Relaxed structures: amorphous Al81Zr19 oxide

A learned potential made each cell by melting and quenching, and DFT then relaxed it at 0 K.

A cell of the glass, with its volume free (Al32O64Zr8), relaxed in r2SCAN+rVV10:
104
Lattice="10.6132 0 0 0 10.6132 0 0 0 10.6132" pbc="T T T"
O 3.545 1.688 0.105
O 2.472 4.063 0.12
Al 1.833 2.355 0.155
O 6.992 6.449 0.176
Al 2.984 10.361 0.316
O 1.445 0.568 0.463
O 9.405 1.429 0.55
O 10.431 4.751 0.57
Zr 4.316 3.533 0.873
O 7.943 3.717 0.867
Al 1.467 5.189 1.154
O 4.17 6.904 1.167
O 1.133 7.005 1.246
Al 9.685 3.128 1.257
Al 8.648 0.027 1.422
Al 2.717 7.913 1.383
O 8.82 7.51 1.46
O 0.849 2.785 1.648
Al 7.546 6.406 1.921
O 3.357 9.633 1.909
O 10.046 9.849 2.292
O 5.475 4.394 2.408
O 7.442 0.341 2.532
O 2.573 5.154 2.496
Al 7.376 3.571 2.593
O 3.377 2.566 2.686
O 6.33 7.28 2.747
Zr 10.323 7.712 2.766
O 9.167 3.005 3.026
O 8.067 5.182 3.047
Al 1.653 2.54 3.184
O 2.832 7.653 3.245
Zr 4.516 6.338 3.299
O 6.464 2.426 3.617
O 0.234 5.953 3.637
Al 3.696 9.268 3.655
Al 0.026 10.433 3.833
O 1.352 0.952 3.935
Al 6.713 0.587 4.059
Zr 4.656 3.16 4.131
Al 1.914 5.346 4.18
O 8.723 7.555 4.159
O 4.916 0.074 4.306
O 1.039 3.725 4.342
Zr 9.605 4.516 4.391
Al 6.878 7.518 4.485
O 4.879 8.116 4.532
O 0.425 8.788 4.478
O 3.657 4.887 4.613
O 6.02 5.894 4.825
O 7.074 9.486 4.853
O 9.449 0.149 5.043
O 2.741 9.583 5.193
Al 2.332 0.671 5.439
O 3.378 2.084 5.388
Al 5.434 9.459 5.539
O 8.001 4.261 5.746
O 1.841 6.39 5.758
O 7.036 1.286 5.887
Al 1.646 8.234 5.942
Zr 9.04 8.732 5.873
O 5.29 3.519 6.245
Al 6.426 4.942 6.218
O 7.39 7.549 6.315
Al 8.731 0.989 6.381
O 10.273 4.803 6.476
O 1.529 0.905 6.918
Al 3.628 3.016 6.869
O 0.071 8.166 6.927
O 9.717 2.31 7.037
Al 1.224 5.334 7.066
O 5.22 9.003 7.184
Al 6.176 1.967 7.29
O 2.045 3.705 7.282
Al 8.876 3.913 7.282
O 8.565 10.184 7.391
Al 0.832 2.308 7.577
O 2.457 8.482 7.608
O 6.419 5.645 7.834
Al 6.273 7.46 7.761
O 4.478 2.012 8.006
O 7.315 3.102 7.995
Al 3.95 8.853 8.477
O 6.466 0.689 8.641
O 1.027 5.972 8.693
O 8.952 4.641 8.904
Zr 0.821 8.244 8.936
O 7.314 8.294 8.892
Al 7.626 10.024 8.877
O 4.824 7.425 8.997
O 10.503 9.923 9.19
O 0.704 2.233 9.34
Al 4.966 1.228 9.543
Al 10.183 5.594 9.641
O 4.203 10.224 9.596
Zr 6.976 4.189 9.676
O 9.709 7.273 9.672
Al 0.023 0.726 10.1
O 5.077 4.874 10.153
O 2.388 8.676 10.326
O 5.832 2.55 10.447
Al 5.196 6.584 10.438
Al 8.228 7.903 10.38
O 8.16 9.73 10.599

A cell of the glass, with its volume free (Al32O64Zr8), relaxed in r2SCAN+rVV10:
104
Lattice="10.3564 0 0 0 10.3564 0 0 0 10.3564" pbc="T T T"
O 5.821 1.126 0.183
Al 9.939 3.642 0.406
Al 4.16 1.877 0.451
O 8.222 2.799 0.505
O 9.838 7.83 0.514
Al 1.153 8.405 0.458
O 1.172 10.144 0.483
Al 8.921 1.154 0.616
Al 4.58 4.927 0.769
O 6.16 8.641 0.822
Al 8.007 8.245 0.894
Al 4.337 8.399 1.005
O 2.38 1.966 1.122
Al 7.485 4.269 1.22
O 2.549 7.845 1.339
O 9.061 5.053 1.372
O 8.123 10.012 1.443
Al 6.245 10.299 1.511
O 0.885 3.976 1.571
O 6.073 5.275 1.661
Al 1.049 0.927 1.808
O 3.219 5.217 1.829
O 4.436 10.04 1.934
O 4.479 2.902 1.977
Al 2.569 3.577 1.978
O 9.743 1.298 2.208
O 4.638 7.394 2.544
O 7.767 7.412 2.522
Al 10.343 5.113 2.562
Al 6.185 6.616 2.82
Al 2.834 6.808 2.825
O 6.725 0.889 2.983
O 7.338 3.557 3.096
O 1.044 6.341 3.206
Al 8.64 0.394 3.32
O 9.983 9.073 3.306
O 1.616 0.472 3.388
Zr 5.605 2.503 3.583
O 2.416 3.352 3.723
Al 4.078 9.835 3.666
Al 8.676 8.063 3.915
O 2.826 8.633 3.99
O 9.812 4.49 4.136
O 4.008 1.149 4.229
Al 2.37 1.714 4.335
Al 1.097 9.249 4.274
Al 8.451 3.43 4.484
O 3.318 6.091 4.492
O 7.869 9.517 4.506
O 9.075 1.759 4.621
O 6.172 6.383 4.561
Al 3.18 4.41 4.945
O 4.824 3.816 5.009
O 5.194 9.248 4.983
O 8.83 6.809 5.133
Zr 0.497 5.933 5.335
O 6.309 1.831 5.526
Zr 4.521 7.418 5.537
O 1.071 7.815 5.481
O 0.507 10.101 5.76
O 1.617 1.898 5.866
O 7.497 4.19 5.905
Al 7.359 6.128 5.917
Zr 6.763 0.007 5.966
Al 10.132 1.428 6.072
O 1.884 4.531 6.115
Al 5.714 3.282 6.556
O 8.573 0.532 6.846
O 6.168 7.27 6.868
O 9.902 3.031 7.063
Al 2.679 1.633 7.234
O 4.143 2.597 7.222
O 3.297 7.545 7.194
Zr 1.4 8.842 7.19
O 3.047 10.215 7.166
O 0.265 5.942 7.324
O 5.269 4.785 7.603
O 8.088 5.87 7.629
Al 1.076 4.306 7.827
O 9.706 8.507 7.881
O 5.826 10.295 7.939
O 6.794 2.55 8.008
Zr 8.315 3.872 8.027
Al 9.363 10.184 8.217
O 0.711 0.33 8.268
Al 3.803 3.951 8.391
O 1.936 2.75 8.458
Al 4.167 9.955 8.53
O 2.553 5.208 8.596
Zr 6.286 6.336 8.781
Al 3.102 6.918 8.909
Al 6.683 1.107 8.995
Zr 9.632 6.809 8.981
O 10.05 4.554 9.228
O 1.447 7.68 9.17
O 8.282 0.458 9.429
O 3.391 0.916 9.451
Al 1.547 1.272 9.627
O 7.768 7.47 9.631
O 3.942 8.573 9.555
O 7.174 4.765 9.729
O 4.547 6.249 9.916
O 4.294 3.53 10.03
O 0.055 1.978 10.266

A cell of the glass, with its volume free (Al32O64Zr8), relaxed in r2SCAN+rVV10:
104
Lattice="10.5808 0 0 0 10.5808 0 0 0 10.5808" pbc="T T T"
O 1.444 1.667 0.048
O 3.591 6.621 0.026
O 4.725 1.37 0.057
O 9.224 3.572 0.188
O 6.379 7.846 0.215
O 9.556 7.517 0.304
Zr 3.144 2.682 0.621
O 2.153 4.526 0.643
O 3.933 9.073 0.942
Al 5.623 9.124 1.139
O 6.816 10.433 1.062
O 7.186 2.38 1.323
O 0.07 9.824 1.325
Al 5.754 1.265 1.481
O 6.25 5.352 1.505
O 1.397 7.126 1.499
Al 3.176 7.669 1.592
Zr 8.724 0.091 1.925
Al 10.343 8.144 1.94
Al 9.351 3.509 1.978
Al 1.406 5.407 1.992
O 4.847 2.762 2.247
O 10 1.883 2.264
Al 6.38 3.796 2.445
O 2.408 1.949 2.53
O 10.523 4.661 2.467
O 8.587 8.717 2.52
O 4.101 6.397 2.679
O 4.949 0.338 2.757
Al 5.857 6.529 2.779
O 5.839 8.399 2.791
O 8.092 4.02 3.078
Al 0.829 1.816 3.311
O 3.066 8.464 3.422
Al 3.895 1.605 3.473
O 1.898 5.344 3.667
O 8.356 0.44 3.846
O 0.232 8.194 3.764
O 7.151 6.744 3.948
Al 4.681 9.446 3.878
Al 7.396 8.565 3.959
O 5.933 4.433 4.093
O 0.668 0.35 4.288
Al 0.387 4.763 4.416
Al 7.848 5.187 4.445
O 3.407 0.076 4.573
O 0.622 3.008 4.555
Zr 3.311 6.448 4.601
O 9.578 5.887 4.678
Zr 1.773 9.281 4.784
O 6.189 9.76 4.843
O 3.963 2.368 5.057
Al 10.074 7.516 5.335
Zr 9.455 0.133 5.416
O 8.58 8.642 5.378
Al 5.247 3.512 5.497
O 4.565 7.797 5.472
O 6.526 2.059 5.795
O 3.98 5.019 5.782
O 1.59 7.168 5.756
O 7.691 4.573 6.109
Al 3.308 0.928 6.18
O 0.816 4.695 6.246
Al 6.214 0.18 6.35
O 9.686 2.011 6.309
O 0.127 9.224 6.329
Al 0.666 2.947 6.445
O 2.597 9.817 6.688
O 7.234 7.108 6.836
O 7.981 0.127 6.882
O 1.911 1.754 6.875
Al 5.539 7.651 6.934
Zr 7.965 2.709 7.03
O 4.75 0.875 7.237
Al 1.125 6.15 7.225
Al 7.863 8.81 7.206
O 9.866 6.634 7.304
O 5.248 3.7 7.358
O 6.115 9.232 7.448
Al 4.099 5.049 7.527
Al 8.162 5.752 7.502
Al 1.286 9.356 7.719
O 4.969 6.454 8.12
O 8.779 4.225 8.21
O 2.516 5.415 8.193
O 0.415 2.993 8.402
O 1.227 7.795 8.519
Al 1.59 1.742 8.711
O 8.758 8.496 8.746
Zr 5.063 2.207 8.781
O 0.89 0.029 8.881
O 7.164 2.142 8.921
O 3.102 2.552 9.07
Al 10.202 7.334 9.119
Al 10.092 4.14 9.339
O 7.512 6.125 9.284
O 0.368 5.673 9.541
Al 2.187 5.799 9.899
O 4.865 4.053 9.993
Zr 5.531 5.916 10.135
Al 7.951 7.643 10.119
Al 8.124 2.221 10.375
O 9.168 0.83 10.498
Al 0.29 0.346 10.551
